Relaxed crystal structures

SrCd2In (Amm2), relaxed in r2SCAN:
{"group": "Amm2", "cell": {"a": 7.616, "b": 4.918, "c": 11.559}, "sites": [["Sr", "2a", 0, 0, 0], ["Sr", "2b", 0.5, 0, 0.171], ["Cd", "2a", 0, 0, 0.2932], ["Cd", "2b", 0.5, 0, 0.8751], ["Cd", "4c", 0.1909, 0, 0.7139], ["In", "4c", 0.3049, 0, 0.4635]]}

Sr3Pt4Cd7 (C2/m), relaxed in r2SCAN:
{"group": "C2/m", "cell": {"a": 16.829, "b": 4.498, "c": 10.388, "beta": 124.42}, "sites": [["Sr", "2a", 0, 0, 0], ["Sr", "4i", 0.3032, 0, 0.2917], ["Pt", "4i", 0.1127, 0, 0.822], ["Pt", "4i", 0.3365, 0, 0.7297], ["Cd", "2c", 0, 0, 0.5], ["Cd", "4i", 0.162, 0, 0.4281], ["Cd", "4i", 0.3193, 0, 0.98], ["Cd", "4i", 0.4912, 0, 0.7065]]}

Sr3Ag6Cd5 (Immm), relaxed in r2SCAN:
{"group": "Immm", "cell": {"a": 4.781, "b": 10.03, "c": 14.077}, "sites": [["Sr", "2a", 0, 0, 0], ["Sr", "4i", 0, 0, 0.3141], ["Ag", "4h", 0, 0.213, 0.5], ["Ag", "8l", 0, 0.2781, 0.1206], ["Cd", "2d", 0.5, 0, 0.5], ["Cd", "8l", 0, 0.3518, 0.3216]]}

Sr2Cd6In (P-3m1), relaxed in r2SCAN:
{"group": "P-3m1", "cell": {"a": 6.385, "c": 6.735}, "sites": [["Sr", "2d", "1/3", "2/3", 0.139], ["Cd", "6i", 0.1777, 0.8223, 0.6596], ["In", "1a", 0, 0, 0]]}

Sr2Cd6In (Cmcm), relaxed in r2SCAN:
{"group": "Cmcm", "cell": {"a": 10.274, "b": 5.96, "c": 15.175}, "sites": [["Sr", "8f", 0, 0.1695, 0.1179], ["Cd", "16h", 0.3335, 0.167, 0.0748], ["Cd", "8g", 0.2495, 0.4183, 0.25], ["In", "4c", 0, 0.671, 0.25]]}

Sr2Cd15Sn2 (R-3m), relaxed in r2SCAN:
{"group": "R-3m", "cell": {"a": 10.393, "c": 14.623}, "sites": [["Sr", "6c", 0, 0, 0.3355], ["Cd", "9d", 0.5, 0, 0.5], ["Cd", "18f", 0.3143, 0, 0], ["Cd", "18h", 0.1601, 0.8399, 0.4906], ["Sn", "6c", 0, 0, 0.1005]]}

Sr2Mg2Cd15 (R-3m), relaxed in r2SCAN:
{"group": "R-3m", "cell": {"a": 10.158, "c": 14.964}, "sites": [["Sr", "6c", 0, 0, 0.3401], ["Cd", "9d", 0.5, 0, 0.5], ["Cd", "18f", 0.2937, 0, 0], ["Cd", "18h", 0.1625, 0.8375, 0.482], ["Mg", "6c", 0, 0, 0.1014]]}

Sr3Pt4Cd7 (Immm), relaxed in r2SCAN:
{"group": "Immm", "cell": {"a": 4.464, "b": 10.851, "c": 13.507}, "sites": [["Sr", "2a", 0, 0, 0], ["Sr", "4i", 0, 0, 0.2917], ["Cd", "4h", 0, 0.2068, 0.5], ["Cd", "8l", 0, 0.2737, 0.1574], ["Cd", "2d", 0.5, 0, 0.5], ["Pt", "8l", 0, 0.3796, 0.347]]}
